Relaxed surfaces of SiTeAl2 (Pna21)

Miller indices refer to the conventional cell with roughly a = 7.3 Å, b = 8.4 Å, c = 6.9 Å. A slab's termination, or an adsorbate's site, needn't be the most stable one. Unless it was free, the lattice is the bulk crystal's, which may come from another functional.

A (110) slab (16 Al, 8 Si and 8 Te atoms), relaxed in r2SCAN+rVV10 with the first 12 atoms held:
32
Lattice="6.9141 0 0 0 11.0718 0 0 0 24.361" pbc="T T F"
Si 3.459 2.777 10.365
Al 5.881 3.018 10.367
Al 2.424 9.177 11.085
Si 0.002 9.145 11.323
Al 6.203 6.842 11.564
Te 3.464 6.736 11.75
Al 2.746 2.214 12.611
Te 0.007 2.015 12.689
Te 3.464 10.691 13.122
Al 6.203 10.492 13.201
Te 0.007 5.97 14.061
Al 2.746 5.864 14.247
Te 6.794 8.461 7.048
Te 3.376 5.885 7.47
Al 2.353 8.261 7.904
Al 5.857 6.338 8.266
Te 6.803 1.314 8.41
Si 3.506 9.992 8.985
Al 2.38 1.039 9.161
Al 5.95 9.981 9.276
Al 2.491 4.97 9.954
Si 0.05 5.141 9.954
Si 3.483 3.566 14.463
Al 5.9 3.494 14.916
Al 5.514 7.949 15.421
Si 0.031 9.898 15.446
Al 2.475 9.551 15.551
Si 3.335 7.353 16.046
Al 2.098 2.462 16.141
Al 6.008 0.789 16.521
Si 6.857 2.953 17.052
Te 3.438 0.392 17.191

A (010) slab (16 Al, 8 Si and 8 Te atoms), relaxed in r2SCAN+rVV10:
32
Lattice="6.9141 0 0 0 7.2563 0 0 0 29.2748" pbc="T T F"
Si 6.819 0.461 6.942
Te 3.528 3.046 7.277
Al 2.047 0.934 7.801
Al 6.128 2.54 7.903
Al 6.289 6.6 9.034
Si 0.044 4.268 9.382
Te 3.51 6.614 9.417
Al 2.478 4.065 9.567
Al 5.926 3.165 11.309
Te 0.033 0.602 11.465
Si 3.498 3 11.497
Al 2.775 0.699 11.727
Al 2.778 4.321 13.391
Te 0.042 4.251 13.589
Si 3.493 6.62 13.619
Al 5.919 6.785 13.761
Al 2.462 0.471 15.513
Si 0.036 0.636 15.656
Te 3.499 3.005 15.686
Al 6.235 2.935 15.884
Al 6.232 6.557 17.548
Si 0.041 4.256 17.778
Te 3.49 6.654 17.81
Al 2.469 4.091 17.966
Al 5.935 3.192 19.708
Te 0.053 0.642 19.858
Si 3.501 2.989 19.892
Al 2.832 0.656 20.241
Al 2.671 4.716 21.372
Al 5.504 6.322 21.474
Te 0.071 4.21 21.997
Si 3.362 6.796 22.333

A (110) slab (32 Al, 16 Si and 16 Te atoms), relaxed in r2SCAN+rVV10 with the first 22 atoms held:
64
Lattice="11.0718 0 0 0 13.8281 0 0 0 25.2213" pbc="T T F"
Al 9.177 4.49 11.085
Al 9.177 11.404 11.085
Si 9.145 6.912 11.323
Si 9.145 13.826 11.323
Al 6.842 0.711 11.564
Al 6.842 7.625 11.564
Te 6.736 3.45 11.75
Te 6.736 10.364 11.75
Al 2.214 4.168 12.611
Al 2.214 11.082 12.611
Te 2.015 6.907 12.689
Te 2.015 13.821 12.689
Te 10.691 3.45 13.122
Te 10.691 10.364 13.122
Al 10.492 0.711 13.201
Al 10.492 7.625 13.201
Te 5.97 6.907 14.061
Te 5.97 13.821 14.061
Al 5.864 4.168 14.247
Al 5.864 11.082 14.247
Si 3.561 3.455 14.488
Si 3.561 10.369 14.488
Te 8.48 7.139 7.003
Te 8.515 13.788 7.018
Te 5.863 10.451 7.494
Te 7.197 3.614 7.943
Al 8.297 11.324 7.857
Al 6.414 7.931 8.214
Te 1.298 0.08 8.4
Al 6.591 1.087 8.411
Te 1.229 7 8.368
Si 9.715 3.336 8.995
Al 0.87 4.475 8.973
Si 10.017 10.271 9.06
Al 9.947 0.892 9.211
Al 9.847 7.82 9.175
Al 1.05 11.414 9.2
Si 5.106 0.03 9.947
Al 5.113 4.493 9.862
Si 5.112 6.935 9.942
Al 5.01 11.402 9.911
Si 2.785 3.526 10.234
Al 2.91 1.078 10.333
Al 2.891 7.912 10.311
Si 2.854 10.365 10.34
Al 3.472 1.026 14.913
Al 3.484 7.94 14.897
Al 7.92 1.233 15.538
Al 9.735 4.461 15.482
Si 9.878 6.93 15.472
Al 9.532 11.308 15.534
Si 9.936 13.767 15.465
Al 7.812 8.28 15.745
Si 7.494 3.544 15.956
Si 7.308 10.579 16.139
Al 2.464 4.838 16.165
Al 2.461 11.723 16.176
Al 0.808 0.894 16.56
Al 0.775 7.825 16.588
Al 7.303 5.878 16.813
Si 2.974 0.062 17.063
Si 2.96 6.991 17.056
Te 0.406 3.476 17.241
Te 0.376 10.398 17.223

A (100) slab (16 Al, 8 Si and 8 Te atoms), relaxed in r2SCAN+rVV10:
32
Lattice="6.9141 0 0 0 8.3625 0 0 0 26.53" pbc="T T F"
Si 3.317 1.093 6.831
Te 3.44 5.215 7.141
Al 5.458 0.829 7.763
Al 5.882 5.431 7.918
Al 2.6 7.602 8.226
Te 0.061 3.076 8.425
Si 0.116 7.448 8.425
Al 2.926 2.833 8.463
Al 6.262 7.141 10.748
Si 3.498 3.112 10.81
Te 3.516 7.316 10.841
Al 5.919 3.3 10.992
Al 2.48 5.022 11.897
Si 0.054 5.217 12.043
Te 0.071 1.042 12.097
Al 2.819 1.237 12.176
Te 3.528 5.223 14.432
Al 6.276 5.418 14.354
Si 3.511 1.036 14.487
Al 5.937 0.841 14.633
Al 2.462 7.481 15.538
Te 0.059 3.135 15.689
Si 0.041 7.293 15.72
Al 2.805 2.96 15.782
Si 3.574 3.267 18.105
Al 6.383 7.014 18.067
Te 3.518 7.257 18.105
Al 6.057 3.421 18.304
Al 2.425 1.25 18.612
Al 2.001 5.01 18.767
Te 6.897 1.033 19.389
Si 6.774 5.274 19.698

A (210) slab (32 Al, 16 Si and 16 Te atoms), relaxed in r2SCAN+rVV10 with the first 24 atoms held:
64
Lattice="6.9141 0 0 0 18.2312 0 0 0 27.0739" pbc="T T F"
Si 3.459 14.145 11.298
Al 5.881 14.043 11.516
Te 0.007 16.571 11.615
Al 2.746 16.414 11.761
Te 3.464 3.125 12.139
Al 6.203 2.911 12.154
Te 0.007 5.54 12.446
Al 2.746 5.753 12.431
Al 6.203 10.482 12.824
Te 3.464 10.325 12.97
Al 2.424 12.852 13.069
Si 0.002 12.751 13.287
Si 3.459 17.525 13.787
Al 5.881 17.754 13.861
Al 2.424 1.47 14.053
Si 0.002 1.699 14.127
Si 3.459 6.473 14.627
Al 5.881 6.371 14.845
Te 0.007 8.899 14.944
Al 2.746 8.742 15.089
Al 6.203 13.471 15.483
Te 3.464 13.684 15.467
Te 0.007 16.099 15.775
Al 2.746 16.313 15.76
Si 3.301 14.476 6.858
Si 6.835 17.233 7.221
Al 5.389 15.381 7.585
Si 3.383 3.509 7.674
Al 2.078 16.34 7.744
Te 6.895 5.984 8.254
Al 5.544 3.671 8.676
Te 3.403 10.812 8.701
Al 2.562 5.423 8.794
Al 2.845 13.532 9.017
Te 6.898 13.297 9.068
Al 6.173 18.114 9.348
Al 2.4 2.344 9.548
Al 5.856 10.943 9.512
Te 3.399 18.007 9.636
Si 6.902 2.14 9.971
Si 3.424 6.981 10.449
Al 5.858 7.116 10.417
Al 2.463 9.205 10.632
Si 0.02 9.274 10.828
Al 6.206 2.651 16.211
Te 3.448 2.681 16.381
Al 2.432 5.223 16.422
Si 0.012 4.965 16.6
Si 3.473 9.994 17.087
Al 5.917 10.092 17.187
Al 2.418 12.174 17.474
Si 6.897 12.282 17.509
Al 2.353 0.714 17.788
Si 3.523 16.913 18.035
Al 5.873 6.309 18.207
Al 5.994 16.849 18.283
Al 2.437 8.336 18.394
Te 6.823 1.258 18.45
Te 3.372 5.949 18.962
Al 5.995 13.789 19.167
Te 6.855 8.499 19.261
Al 2.033 15.461 19.294
Te 3.425 13.195 19.729
Si 6.795 15.729 20.278

A (120) slab (24 Al, 12 Si and 12 Te atoms), relaxed in r2SCAN+rVV10:
48
Lattice="6.9141 0 0 0 16.7495 0 0 0 23.1721" pbc="T T F"
Si 6.746 0.078 6.99
Si 6.829 12.598 6.967
Te 6.871 4.19 7.274
Te 6.905 8.389 7.279
Al 2.076 12.369 7.849
Al 1.985 16.714 7.843
Al 2.389 4.397 8.06
Al 2.49 8.444 8.054
Al 6.427 14.673 8.119
Al 6.015 10.765 8.328
Si 3.553 10.543 8.475
Te 3.543 14.65 8.49
Te 3.566 2.073 8.565
Si 3.594 6.358 8.602
Al 6.453 1.832 8.653
Al 6.051 6.33 8.811
Al 2.524 6.293 10.841
Al 2.831 10.642 10.816
Te 0.076 10.465 10.939
Te 0.079 14.663 10.914
Si 0.078 2.122 11.008
Si 0.09 6.308 11.04
Al 2.508 1.939 11.158
Al 2.816 14.653 11.163
Al 5.965 0.173 12.014
Al 6.273 4.209 12.009
Si 3.547 12.553 12.132
Te 3.533 8.397 12.233
Si 3.535 16.74 12.164
Te 3.536 4.199 12.258
Al 5.981 12.569 12.331
Al 6.288 8.219 12.356
Al 2.594 12.532 14.361
Al 2.996 0.28 14.52
Te 0.109 0.039 14.607
Si 0.137 12.503 14.57
Te 0.086 4.212 14.682
Si 0.096 8.319 14.697
Al 2.558 8.096 14.844
Al 2.97 4.189 15.053
Al 5.947 10.417 15.118
Al 5.846 14.464 15.112
Al 5.442 2.148 15.329
Al 5.533 6.492 15.323
Te 3.448 10.473 15.893
Te 3.414 14.671 15.898
Si 3.289 2.034 16.182
Si 3.372 6.264 16.205

A (210) slab (64 Al, 32 Si and 32 Te atoms), relaxed in r2SCAN+rVV10:
128
Lattice="6.9141 0 0 0 36.4624 0 0 0 27.9139" pbc="T T F"
Si 3.374 32.7 6.833
Si 6.892 35.445 7.167
Si 3.437 3.519 7.602
Al 5.471 33.575 7.569
Si 3.405 21.754 7.66
Al 2.142 34.562 7.687
Te 0.044 6 8.225
Te 0.041 24.261 8.214
Al 5.589 3.663 8.625
Al 5.56 22.022 8.637
Al 2.621 5.408 8.746
Te 3.483 10.726 8.684
Te 3.466 29.06 8.682
Al 2.618 23.702 8.79
Te 0.001 13.264 8.964
Al 2.913 31.776 9.005
Te 0.047 31.543 9.05
Al 6.235 36.329 9.289
Al 2.458 2.347 9.492
Al 5.982 10.878 9.543
Te 3.427 17.972 9.49
Al 5.92 29.179 9.494
Al 2.605 20.637 9.641
Te 3.462 36.267 9.568
Al 2.497 12.915 9.746
Si 0.045 2.136 9.896
Si 0.135 20.556 9.9
Al 5.865 18.542 10.16
Si 3.515 6.91 10.447
Al 5.949 7.032 10.436
Si 3.5 25.239 10.427
Al 5.936 25.36 10.437
Al 2.542 27.469 10.642
Al 2.542 9.101 10.728
Si 0.099 9.208 10.85
Si 0.097 27.52 10.805
Si 3.551 14.277 11.345
Si 3.512 32.429 11.276
Al 5.976 14.026 11.489
Al 5.938 32.314 11.5
Te 0.049 16.556 11.594
Te 0.058 34.834 11.578
Al 2.805 16.594 11.715
Al 2.8 34.71 11.713
Al 6.247 2.805 12.102
Te 3.506 3.096 12.102
Te 3.528 21.388 12.15
Al 6.274 21.185 12.169
Te 0.086 5.48 12.441
Al 2.821 24.051 12.443
Al 2.831 5.696 12.452
Te 0.072 23.798 12.451
Al 6.31 10.453 12.843
Al 6.286 28.682 12.837
Te 3.559 10.357 12.961
Te 3.536 28.573 12.958
Al 2.487 31.119 13.032
Al 2.522 12.913 13.126
Si 0.092 12.737 13.266
Si 0.062 30.971 13.251
Si 3.505 17.563 13.798
Si 3.53 35.749 13.795
Al 5.963 35.92 13.83
Al 5.926 17.777 13.938
Al 2.469 1.447 13.976
Si 0.048 1.661 14.116
Al 2.506 19.767 14.084
Si 0.073 19.937 14.119
Si 3.549 6.487 14.648
Si 3.519 24.716 14.663
Al 5.979 6.311 14.788
Al 5.944 24.568 14.882
Te 0.102 8.867 14.953
Te 0.079 27.114 14.956
Al 2.853 8.771 15.071
Al 2.829 27.005 15.077
Al 6.288 13.528 15.461
Te 3.543 13.744 15.473
Al 6.278 31.636 15.471
Te 3.529 31.889 15.463
Al 2.817 34.502 15.745
Te 0.049 16.128 15.812
Al 2.79 16.419 15.812
Te 0.071 34.298 15.764
Al 6.262 2.63 16.199
Al 6.257 20.976 16.201
Te 3.506 2.668 16.32
Te 3.515 20.852 16.335
Al 2.519 5.198 16.425
Al 2.481 23.373 16.414
Si 0.094 4.947 16.569
Si 0.055 23.257 16.638
Si 3.556 10.016 17.064
Si 3.555 28.167 17.109
Al 5.999 10.123 17.186
Al 5.999 28.217 17.272
Al 2.492 12.192 17.478
Si 0.058 12.314 17.467
Al 2.479 30.326 17.476
Si 0.043 30.447 17.487
Al 2.408 0.682 17.753
Si 3.502 17.088 18.018
Si 3.592 35.13 18.014
Al 5.954 6.309 18.168
Te 0.005 19.42 18.346
Al 6.062 35.049 18.273
Te 6.884 1.252 18.424
Al 2.525 8.346 18.371
Al 5.916 16.877 18.422
Al 2.463 26.508 18.42
Al 2.778 19.357 18.624
Te 3.458 5.96 18.95
Al 6.37 23.91 18.909
Te 3.504 24.143 18.864
Al 6.075 31.984 19.124
Te 0.026 8.498 19.23
Al 6.078 13.816 19.168
Te 0.009 26.627 19.232
Al 2.132 15.561 19.289
Al 2.103 33.665 19.276
Te 3.501 13.224 19.689
Te 3.498 31.425 19.7
Al 5.599 21.124 20.227
Si 6.894 15.705 20.311
Al 2.014 22.112 20.345
Si 6.862 33.933 20.254
Si 3.435 20.241 20.746
Si 6.831 22.986 21.081
